Relaxed structures from a DFT study of interstitial H near the interface of amorphous HfO2 on amorphous InGaZnO4

They can include metastable forms and reference structures, such as a clean host or a free molecule. Learned potentials proposed many of the starting structures, and made any amorphous part.

A periodic cell (Ga20HHf40In20O160Zn20, charge -1), relaxed in HSE06:
261
Lattice="11 0 0 0 11 0 0 0 26.3517" pbc="T T T"
O 7.863 1.016 0.034
In 1.759 9.225 0.263
O 4.434 5.586 0.372
O 5.104 0.075 0.467
O 3.52 8.22 0.606
O 10.289 5.401 0.734
Ga 0.862 4.318 0.752
In 9.494 2.191 0.86
Zn 5.122 2.009 1.01
O 0.627 7.619 1.059
Zn 7.052 7.472 1.462
O 7.477 9.765 1.454
O 7.21 5.424 1.715
In 1.786 0.942 1.849
O 8.992 7.473 1.752
In 4.91 9.486 1.769
In 9.539 9.678 1.879
O 0.626 10.155 1.855
Zn 7.19 0.601 2.01
O 0.724 2.767 1.98
O 1.788 5.256 2.123
In 3.701 6.447 2.063
O 3.563 2.028 2.235
Ga 9.052 5.483 2.16
O 6.514 2.397 2.364
O 9.224 0.895 2.546
O 9.2 3.626 2.635
Ga 0.822 6.891 2.746
O 5.427 7.65 2.687
O 3.135 10.28 2.732
Zn 6.207 4.223 2.939
Zn 2.929 3.659 2.988
H 2.472 7.526 2.954
O 5.886 10.722 3.417
O 4.471 4.86 3.459
O 10.396 5.881 3.545
Zn 4.232 0.75 3.681
In 0.106 3.854 3.745
Ga 1.614 9.66 3.683
Zn 8.082 2.45 3.79
O 0.396 8.273 3.964
O 9.037 9.67 3.972
O 1.152 0.527 4.067
O 7.736 6.049 4.459
In 10.122 0.448 4.589
In 9.177 7.659 4.589
O 1.973 3.979 4.668
In 5.758 7.198 4.687
Ga 7.115 10.265 4.743
O 6.739 3.37 4.958
O 3.645 6.897 4.973
O 8.143 0.864 5.213
O 10.297 2.635 5.191
O 3.764 1.635 5.329
O 7.159 8.535 5.294
O 2.374 9.573 5.424
In 3.622 4.892 5.539
Ga 7.288 4.887 5.823
Zn 5.483 2.112 5.95
In 2.056 0.628 6.087
Ga 3.05 8.075 6.21
O 6.068 0.068 6.253
O 5.657 5.659 6.255
O 10.995 10.683 6.43
O 9.886 7.516 6.539
Zn 0.378 8.764 6.768
Ga 10.656 3.058 6.936
O 4.724 8.483 6.884
Ga 7.702 0.973 7.064
O 8.323 4.898 7.359
O 1.786 7.458 7.368
Ga 4.937 10.208 7.419
O 0.063 4.765 7.466
O 1 1.893 7.599
O 3.297 4.56 7.56
Ga 9.741 6.087 7.622
O 6.456 2.268 7.662
Zn 5.63 6.979 7.712
O 3.206 10.823 7.748
O 9.208 2.176 7.753
O 8.482 10.593 8.016
Zn 1.735 5.633 8.092
In 10.402 0.383 8.386
O 7.245 7.269 8.715
O 0.631 9.569 8.839
In 7.802 3.462 8.886
O 5.798 10.446 9.014
Zn 2.041 2.267 9.153
Ga 4.215 4.566 9.24
In 7.573 9.207 9.225
Ga 2.418 10.047 9.248
O 4.537 6.461 9.254
O 10.269 6.676 9.346
Zn 5.5 1.417 9.417
O 3.936 2.72 9.543
O 6.12 4.5 9.982
O 3.644 8.938 10.03
O 2.409 5.432 10.101
Ga 10.921 8.353 10.058
O 2.164 0.495 10.298
O 7.182 1.98 10.258
O 10.092 0.901 10.361
In 6.337 6.617 10.547
Ga 3.178 7.163 10.534
O 8.998 3.983 10.595
O 9.286 9.028 10.574
Ga 9.622 5.704 10.787
O 1.354 2.786 10.927
O 1.402 7.912 11.069
O 6.503 8.796 11.061
Ga 4.943 9.866 11.1
O 5.04 0.695 11.273
In 8.331 0.703 11.347
Zn 0.636 0.625 11.532
In 3.389 1.87 11.564
Ga 1.71 4.434 11.615
O 8.177 6.447 11.621
Zn 6.801 3.394 11.667
O 0.001 5.221 11.899
O 4.554 6.758 11.868
O 3.486 3.943 12.146
In 9.874 3.264 12.459
In 8.591 8.474 12.514
O 0.293 9.965 12.554
O 4.285 9.463 12.796
O 7.947 2.196 12.874
Ga 4.468 5.247 12.88
Ga 1.055 8.34 12.949
O 8.088 10.534 12.988
O 6.188 4.549 13.133
O 10.794 1.586 13.169
O 2.664 1.055 13.324
O 10.393 7.5 13.34
O 2.015 6.72 13.446
Zn 5.554 8.305 13.519
O 1.171 3.937 13.589
Zn 7.763 5.823 13.706
O 7.255 7.668 13.828
Zn 10.297 10.75 13.941
O 9.4 4.628 13.978
Hf 0.236 5.746 14.121
Zn 3.286 10.353 14.145
Hf 1.44 2.145 14.462
Hf 7.433 0.99 14.614
O 4.269 5.543 14.707
O 1.86 8.881 14.73
O 5.666 2.277 15.068
Hf 2.995 7.164 15.262
O 4.724 8.234 15.334
Hf 5.678 4.257 15.392
O 8.98 10.913 15.364
O 0.677 0.336 15.503
O 7.355 5.21 15.647
O 8.443 2.374 15.71
O 6.11 10.85 15.716
O 2.883 2.643 15.845
O 1.656 5.692 15.819
O 0.1 2.806 15.925
O 10.213 6.028 15.903
O 3.364 10.768 16.052
Hf 9.197 4.289 16.181
Hf 4.536 1.288 16.529
Hf 10.01 1.173 16.567
Hf 1.315 9.754 16.712
Hf 5.852 9.06 16.791
O 7.52 8.055 16.939
O 2.408 7.878 17.13
O 10.815 8.272 17.131
O 5.403 4.282 17.323
Hf 0.606 6.422 17.446
Hf 1.777 3.368 17.484
O 10.89 4.35 17.645
O 10.494 10.619 17.794
O 8.315 4.629 17.937
O 5.103 7.423 17.908
O 5.861 1.476 18.044
Hf 9.052 8.76 18.143
Hf 6.757 6.124 18.159
O 9.343 1.972 18.304
O 3.483 2.292 18.257
O 2.265 10.278 18.342
O 2.107 5.166 18.546
O 5.106 9.929 18.525
O 7.961 10.403 18.548
O 1.039 1.997 18.652
Hf 3.541 8.51 19.013
Hf 5.241 3.22 19.157
O 8.141 7.189 19.204
Hf 9.835 3.758 19.292
O 10.59 6.15 19.312
Hf 9.691 0.4 19.649
Hf 2.556 0.849 19.684
O 5.829 5.304 19.681
O 1.66 7.783 19.685
Hf 6.324 0.257 19.759
O 9.989 9.046 19.952
O 6.841 2.502 20.196
O 4.557 1.266 20.368
Hf 1.386 5.787 20.38
O 8.614 4.741 20.497
O 0.545 0.182 20.599
O 4.253 7.591 20.648
O 2.994 9.922 20.61
O 0.416 4.048 20.699
O 9.7 2.2 20.779
O 4.169 3.823 20.77
O 8.12 0.165 20.914
Hf 9.263 6.616 20.917
Hf 0.794 9.137 21.057
O 2.275 2.009 21.382
O 6.004 9.912 21.439
Hf 4.669 5.707 21.585
O 0.154 7.016 21.743
Hf 7.57 3.534 21.785
O 7.953 7.792 21.846
Hf 0.389 2.267 21.888
O 2.537 5.935 21.991
Hf 4.189 9.216 22.237
Hf 4.136 2.312 22.304
O 6.515 5.192 22.256
Hf 7.952 9.748 22.369
O 2.07 8.674 22.609
O 10.113 9.552 22.556
O 4.017 0.219 22.833
O 8.957 5.556 22.828
O 6.163 2.416 22.879
O 5.098 7.367 23.064
O 4.142 4.261 23.174
O 0.589 0.817 23.439
O 8.682 2.915 23.36
O 0.417 3.411 23.52
Hf 7.292 6.687 23.549
Hf 1.49 6.956 23.484
O 8.511 0.05 24.012
O 7.309 8.725 24.07
O 3.266 2.114 24.31
Hf 10.414 10.393 24.401
Hf 9.673 4.479 24.475
O 3.988 9.241 24.454
O 6.098 0.294 24.566
Hf 7.267 2.003 24.622
O 0.068 6.056 24.637
O 2.948 6.298 24.686
O 5.918 5.804 24.839
Hf 4.103 0.208 24.867
O 0.596 8.631 24.924
Hf 1.175 2.05 24.985
Hf 3.959 4.282 25.131
O 8.52 6.301 25.212
Hf 4.597 7.384 25.231
O 5.538 3.025 25.728
O 8.213 3.577 25.722
Hf 7.277 9.999 25.721
O 10.797 0.779 25.913
O 10.752 3.271 25.897
O 2.237 3.672 26.024
O 9.326 9.272 25.964
O 2.35 0.306 26.11
Hf 10.147 7.27 26.062
Zn 6.787 4.809 26.271
O 6.077 8.346 26.339

A periodic cell (Ga20HHf40In20O160Zn20, charge -1), relaxed in HSE06:
261
Lattice="11 0 0 0 11 0 0 0 26.3517" pbc="T T T"
O 6.037 8.44 0.113
In 1.679 9.453 0.178
O 5.277 0.133 0.464
O 4.998 4.105 0.566
O 3.389 8.476 0.633
Ga 0.798 4.343 0.702
H 4.421 6.299 0.793
In 9.58 2.041 0.919
Zn 5.185 2.124 0.934
O 10.383 5.654 0.94
O 0.193 8.025 1.096
O 7.672 9.788 1.531
O 7.235 5.587 1.68
Zn 7 7.635 1.661
In 4.798 9.662 1.802
O 0.744 10.354 1.841
O 1.863 5.394 1.902
In 9.717 9.575 1.896
Zn 7.218 0.623 2.006
In 1.895 1.08 1.951
O 0.695 2.843 1.957
O 3.628 2.164 2.267
Ga 8.986 5.562 2.326
In 3.614 6.779 2.322
O 6.606 2.458 2.355
Zn 5.926 4.297 2.382
Ga 0.632 6.766 2.397
O 8.825 7.527 2.406
O 9.251 0.829 2.63
O 9.22 3.706 2.686
Zn 2.985 3.879 2.809
O 5.382 7.913 2.851
O 3.183 10.471 2.881
O 1.933 7.845 3.127
O 5.859 10.909 3.408
O 4.519 4.971 3.478
O 10.501 5.949 3.65
Ga 1.565 9.646 3.586
Zn 4.233 0.972 3.751
Zn 7.974 2.628 3.781
In 0.114 3.863 3.792
O 10.395 9.347 3.955
O 1.206 0.648 4.115
O 2.024 4.065 4.524
In 10.176 0.455 4.601
O 7.741 6.017 4.583
In 9.169 7.655 4.561
In 5.855 7.196 4.739
Ga 6.845 10.403 4.843
O 3.707 6.89 4.922
O 7.324 8.682 5.018
O 10.28 2.657 5.225
O 6.849 3.204 5.248
O 8.187 0.661 5.259
O 2.05 9.453 5.443
O 3.734 1.712 5.458
In 3.659 4.87 5.506
Ga 7.28 4.832 5.907
In 2.008 0.634 6.099
Zn 5.416 2.165 6.14
Ga 3.021 8.053 6.117
O 5.982 0.096 6.343
O 5.659 5.659 6.293
O 9.944 7.531 6.505
O 10.959 10.773 6.511
O 4.755 8.499 6.737
Zn 0.412 8.826 6.767
Ga 10.65 3.068 6.967
Ga 7.739 0.998 7.082
O 8.329 4.926 7.442
O 1.851 7.447 7.383
O 3.327 4.534 7.537
O 0.082 4.783 7.452
Ga 4.876 10.167 7.483
O 1.002 1.934 7.634
Ga 9.768 6.106 7.605
Zn 5.551 6.989 7.726
O 3.132 10.726 7.716
O 6.457 2.21 7.792
O 9.195 2.192 7.778
Zn 1.772 5.624 8.058
O 8.442 10.629 8.111
In 10.387 0.4 8.438
O 7.175 7.311 8.707
In 7.8 3.463 8.94
O 0.594 9.542 8.852
O 5.728 10.403 9.07
Zn 2.035 2.266 9.181
Ga 4.213 4.546 9.241
O 4.508 6.448 9.259
In 7.55 9.216 9.279
Ga 2.372 10.007 9.26
O 10.237 6.68 9.351
Zn 5.516 1.396 9.475
O 3.931 2.705 9.565
O 6.106 4.496 9.999
O 3.618 8.909 10.026
O 2.4 5.4 10.101
Ga 10.892 8.334 10.073
O 2.161 0.473 10.296
O 7.186 1.976 10.331
O 10.103 0.911 10.405
In 6.319 6.609 10.548
Ga 3.149 7.138 10.538
O 9.007 3.968 10.627
O 9.27 9.028 10.61
Ga 9.616 5.694 10.795
O 1.348 2.76 10.96
O 1.38 7.892 11.078
O 6.48 8.781 11.102
Ga 4.91 9.847 11.105
O 5.029 0.676 11.313
In 8.348 0.69 11.392
Zn 0.654 0.605 11.564
In 3.383 1.857 11.581
Ga 1.698 4.42 11.624
O 8.163 6.437 11.62
Zn 6.791 3.368 11.716
O 0 5.224 11.906
O 4.535 6.739 11.867
O 3.467 3.925 12.175
In 9.882 3.251 12.479
In 8.572 8.452 12.54
O 0.294 9.951 12.579
O 4.239 9.426 12.793
O 7.95 2.179 12.919
Ga 4.452 5.236 12.887
Ga 1.042 8.318 12.96
O 8.096 10.512 13.023
O 6.173 4.539 13.146
O 10.774 1.559 13.19
O 2.638 1.023 13.323
O 10.377 7.487 13.357
O 2.002 6.7 13.459
Zn 5.527 8.284 13.515
O 1.139 3.915 13.592
Zn 7.753 5.807 13.712
O 7.227 7.644 13.838
O 9.387 4.619 13.987
Zn 10.278 10.724 13.963
Hf 0.223 5.731 14.135
Zn 3.258 10.323 14.148
Hf 1.421 2.122 14.462
Hf 7.431 0.977 14.639
O 4.257 5.53 14.714
O 1.84 8.853 14.748
O 5.66 2.268 15.067
Hf 2.981 7.142 15.279
O 4.705 8.215 15.339
Hf 5.668 4.246 15.391
O 8.974 10.899 15.399
O 0.67 0.319 15.523
O 8.44 2.363 15.729
O 7.345 5.194 15.653
O 6.085 10.831 15.712
O 2.873 2.635 15.825
O 1.645 5.662 15.834
O 0.094 2.801 15.922
O 10.203 6.019 15.913
O 3.343 10.741 16.053
Hf 9.185 4.278 16.192
Hf 4.509 1.272 16.505
Hf 10.013 1.169 16.588
Hf 1.301 9.728 16.719
Hf 5.829 9.049 16.793
O 7.505 8.06 16.937
O 2.393 7.853 17.144
O 10.801 8.258 17.137
O 5.38 4.296 17.324
Hf 1.757 3.36 17.464
Hf 0.596 6.408 17.463
O 10.875 4.34 17.644
O 10.462 10.597 17.826
O 8.304 4.641 17.949
O 5.087 7.413 17.922
O 5.822 1.458 18.013
Hf 9.038 8.756 18.142
O 3.457 2.29 18.232
Hf 6.743 6.119 18.168
O 9.331 1.993 18.296
O 2.252 10.245 18.349
O 5.095 9.918 18.536
O 1.024 1.95 18.592
O 2.087 5.148 18.556
O 7.949 10.404 18.562
Hf 3.532 8.498 19.039
Hf 5.202 3.217 19.122
O 8.114 7.191 19.2
Hf 9.821 3.807 19.305
O 10.586 6.115 19.331
Hf 9.645 0.427 19.641
Hf 6.296 0.264 19.741
Hf 2.526 0.839 19.658
O 5.853 5.282 19.707
O 1.655 7.761 19.701
O 9.975 8.889 19.972
O 6.848 2.51 20.077
O 4.532 1.29 20.332
Hf 1.377 5.769 20.401
O 8.634 4.805 20.538
O 0.486 0.154 20.591
O 2.964 9.935 20.633
O 9.687 2.208 20.731
O 4.126 3.859 20.734
O 0.42 4.027 20.709
O 4.238 7.577 20.663
O 8.091 0.15 20.922
Hf 9.247 6.723 20.934
Hf 0.768 9.106 21.071
O 2.231 2.004 21.33
O 5.946 9.938 21.439
Hf 4.667 5.719 21.591
Hf 7.501 3.544 21.686
O 0.171 6.995 21.768
Hf 0.348 2.242 21.871
O 7.847 7.824 21.858
O 2.543 5.889 22.033
Hf 4.094 2.355 22.248
O 6.494 5.205 22.3
Hf 4.142 9.278 22.295
Hf 7.81 9.772 22.409
O 10.085 9.498 22.536
O 2.082 8.639 22.615
O 6.168 2.329 22.684
O 4.014 0.305 22.844
O 8.927 5.679 22.86
O 5.055 7.43 23.099
O 8.693 2.885 23.163
O 4.227 4.262 23.174
O 0.567 0.81 23.422
O 0.317 3.392 23.518
Hf 1.558 6.913 23.51
Hf 7.204 6.71 23.592
O 8.559 0.109 23.937
O 7.335 8.687 24.142
O 3.06 2.219 24.159
Hf 9.576 4.41 24.32
Hf 10.391 10.38 24.319
O 6.201 0.052 24.406
Hf 7.255 1.88 24.446
O 3.981 9.369 24.477
O 0.076 5.995 24.604
O 2.964 6.319 24.848
Hf 4.216 0.451 24.859
O 0.62 8.607 24.869
Hf 1.119 2.073 24.983
O 5.774 5.932 24.985
Hf 3.98 4.088 25.129
O 5.301 2.318 25.196
O 8.486 6.304 25.269
Hf 4.524 7.571 25.294
O 7.957 3.63 25.388
Hf 7.293 9.984 25.786
O 10.805 0.746 25.902
O 10.58 3.341 25.94
Hf 10.152 7.274 25.855
O 9.311 9.233 25.87
O 2.151 3.696 25.961
O 2.424 0.495 26.098
Zn 6.841 4.927 26.248
O 7.902 1.053 26.338

A periodic cell (Ga20HHf40In20O160Zn20, net moment 1 μB), relaxed in HSE06:
261
Lattice="11 0 0 0 11 0 0 0 26.3517" pbc="T T T"
O 7.839 1.022 0.027
O 6.037 8.369 0.107
In 1.732 9.329 0.232
O 5.174 0.066 0.434
O 4.202 5.658 0.48
H 3.241 5.625 0.601
Ga 0.9 4.36 0.715
O 3.417 8.246 0.708
In 9.452 2.19 0.842
O 10.413 5.646 0.907
Zn 5.264 2.013 0.993
O 0.185 8.027 1.084
O 7.645 9.768 1.505
Zn 7.004 7.559 1.641
O 7.192 5.454 1.706
In 4.82 9.578 1.803
O 0.749 10.341 1.808
In 1.897 1.062 1.921
O 1.922 5.509 1.863
In 9.709 9.614 1.853
O 0.936 2.96 2.046
Zn 7.282 0.591 2.064
O 3.692 2.132 2.188
O 6.681 2.453 2.3
Ga 9.006 5.535 2.269
O 8.821 7.482 2.32
Ga 0.611 6.783 2.386
O 9.274 0.87 2.599
O 9.274 3.672 2.612
In 3.59 6.734 2.618
O 5.391 7.812 2.837
O 3.185 10.43 2.826
Zn 2.94 3.757 2.882
Zn 6.192 4.218 2.921
O 1.864 7.862 3.182
O 4.487 4.889 3.439
O 5.856 10.875 3.37
O 10.48 5.942 3.619
Ga 1.549 9.666 3.591
Zn 4.217 0.915 3.723
Zn 8.158 2.493 3.83
In 0.121 3.881 3.821
O 10.363 9.355 3.905
O 1.219 0.644 4.084
In 9.187 7.647 4.525
In 10.193 0.427 4.604
O 2.016 4.135 4.56
O 7.715 6.055 4.55
In 5.888 7.293 4.825
Ga 6.858 10.447 4.827
O 3.72 6.875 4.885
O 6.761 3.349 4.978
O 7.38 8.741 4.974
O 8.174 0.754 5.208
O 10.224 2.664 5.202
O 3.73 1.726 5.39
O 2.075 9.471 5.428
In 3.695 4.834 5.55
Ga 7.284 4.857 5.884
In 2.022 0.638 6.101
Zn 5.423 2.208 6.06
Ga 3.018 8.052 6.09
O 5.979 0.124 6.306
O 5.664 5.682 6.294
O 9.954 7.528 6.473
O 10.966 10.768 6.492
O 4.786 8.491 6.669
Zn 0.416 8.818 6.788
Ga 10.644 3.07 6.959
Ga 7.744 1.011 7.085
O 0.089 4.784 7.428
O 8.342 4.915 7.396
O 1.867 7.439 7.356
Ga 4.889 10.167 7.448
O 1.005 1.936 7.611
O 3.331 4.537 7.57
Ga 9.777 6.109 7.587
O 6.477 2.282 7.686
O 3.146 10.709 7.699
O 9.2 2.19 7.774
Zn 5.54 6.988 7.756
O 8.454 10.611 8.05
Zn 1.77 5.622 8.069
In 10.39 0.397 8.437
O 7.181 7.309 8.703
O 0.602 9.535 8.836
In 7.796 3.486 8.926
O 5.75 10.421 9.022
Zn 2.03 2.269 9.176
Ga 4.207 4.544 9.274
O 4.508 6.455 9.282
O 10.249 6.673 9.338
In 7.561 9.221 9.266
Ga 2.383 10.005 9.255
Zn 5.499 1.396 9.443
O 3.935 2.69 9.56
O 6.099 4.501 10.021
O 3.631 8.912 10.024
O 2.406 5.399 10.12
Ga 10.897 8.331 10.068
O 2.156 0.471 10.286
O 7.168 1.977 10.276
O 10.08 0.91 10.403
O 8.998 3.971 10.618
In 6.33 6.618 10.557
Ga 3.152 7.143 10.558
O 9.274 9.024 10.602
Ga 9.621 5.694 10.788
O 1.351 2.75 10.963
O 1.385 7.897 11.079
O 6.484 8.791 11.095
Ga 4.91 9.844 11.116
O 5.045 0.668 11.303
In 8.3 0.675 11.359
Zn 0.638 0.614 11.55
In 3.388 1.842 11.574
Ga 1.702 4.409 11.634
O 8.172 6.437 11.625
Zn 6.773 3.369 11.696
O 10.993 5.208 11.912
O 4.546 6.744 11.893
O 3.484 3.914 12.163
In 9.851 3.239 12.466
In 8.573 8.45 12.534
O 0.307 9.962 12.58
O 4.234 9.421 12.797
O 7.92 2.171 12.895
Ga 4.46 5.223 12.889
Ga 1.04 8.325 12.958
O 8.117 10.517 13.025
O 10.77 1.572 13.202
O 6.183 4.532 13.169
O 2.651 1.029 13.332
O 10.38 7.487 13.359
O 2 6.701 13.458
Zn 5.516 8.25 13.488
O 1.165 3.922 13.601
Zn 7.758 5.809 13.717
O 7.227 7.644 13.841
Zn 10.246 10.73 13.932
O 9.382 4.606 13.996
Hf 0.219 5.727 14.123
Zn 3.256 10.324 14.144
Hf 1.422 2.123 14.454
Hf 7.428 0.976 14.629
O 4.251 5.511 14.72
O 1.84 8.851 14.753
O 5.661 2.261 15.079
Hf 2.981 7.131 15.267
O 4.709 8.199 15.328
Hf 5.673 4.24 15.388
O 8.964 10.894 15.401
O 0.666 0.315 15.524
O 8.444 2.362 15.722
O 7.342 5.208 15.69
O 6.089 10.829 15.719
O 2.874 2.611 15.844
O 1.642 5.66 15.832
O 0.106 2.792 15.942
O 10.2 6.011 15.916
O 3.351 10.727 16.058
Hf 9.183 4.273 16.194
Hf 4.516 1.258 16.511
Hf 10.009 1.156 16.577
Hf 1.304 9.726 16.699
Hf 5.832 9.037 16.767
O 7.505 8.037 16.941
O 2.398 7.846 17.141
O 10.802 8.253 17.137
O 5.388 4.289 17.33
Hf 0.594 6.402 17.442
Hf 1.755 3.342 17.467
O 10.873 4.331 17.658
O 10.463 10.593 17.824
O 5.088 7.406 17.914
O 5.841 1.459 18.033
O 8.306 4.613 17.971
Hf 6.746 6.109 18.136
Hf 9.038 8.746 18.135
O 3.467 2.271 18.25
O 9.33 1.971 18.308
O 2.248 10.242 18.345
O 5.093 9.912 18.515
O 1.03 1.958 18.639
O 2.093 5.137 18.552
O 7.948 10.389 18.562
Hf 3.532 8.492 18.999
Hf 5.218 3.208 19.12
O 8.12 7.176 19.201
Hf 9.813 3.771 19.304
O 10.579 6.117 19.328
Hf 9.654 0.405 19.64
Hf 6.3 0.234 19.731
Hf 2.541 0.828 19.653
O 5.842 5.289 19.696
O 1.66 7.756 19.69
O 9.971 8.935 19.975
O 6.826 2.496 20.157
O 4.543 1.25 20.359
Hf 1.365 5.751 20.368
O 0.506 0.161 20.606
O 8.636 4.768 20.563
O 2.979 9.907 20.608
O 4.154 3.818 20.743
O 0.416 4.013 20.721
O 4.259 7.595 20.659
O 9.687 2.184 20.762
O 8.088 0.154 20.916
Hf 9.245 6.684 20.913
Hf 0.79 9.11 21.029
O 2.259 1.983 21.358
O 5.97 9.91 21.44
Hf 4.664 5.707 21.544
Hf 7.5 3.539 21.727
O 0.152 7.013 21.75
Hf 0.374 2.214 21.858
O 7.885 7.805 21.874
O 2.541 5.926 21.973
Hf 4.171 9.206 22.234
Hf 4.117 2.292 22.255
O 6.485 5.2 22.295
Hf 7.886 9.767 22.387
O 2.072 8.67 22.596
O 10.057 9.548 22.565
O 3.995 0.207 22.83
O 6.137 2.399 22.853
O 8.928 5.647 22.891
O 4.139 4.264 23.127
O 5.08 7.367 23.107
O 8.664 2.911 23.255
Hf 1.522 6.95 23.44
O 0.613 0.816 23.45
O 0.366 3.378 23.519
Hf 7.207 6.716 23.562
O 8.497 0.107 23.987
O 7.239 8.743 24.109
O 3.282 2.147 24.272
Hf 9.694 4.403 24.328
Hf 10.385 10.419 24.36
O 6.104 0.273 24.529
O 3.946 9.257 24.512
Hf 7.276 1.966 24.559
O 0.066 6.03 24.588
O 2.942 6.324 24.701
Hf 4.113 0.243 24.849
O 0.607 8.637 24.881
Hf 1.186 2.067 25.007
O 5.822 5.795 24.959
Hf 4.047 4.236 25.053
O 8.449 6.325 25.293
Hf 4.532 7.434 25.319
O 8.265 3.555 25.629
O 5.572 2.996 25.671
Hf 7.248 10.004 25.774
O 10.749 0.841 25.889
Hf 10.135 7.293 25.854
O 9.281 9.249 25.861
O 10.759 3.359 25.96
O 2.271 3.719 25.957
O 2.361 0.404 26.079
Zn 7.018 4.917 26.223
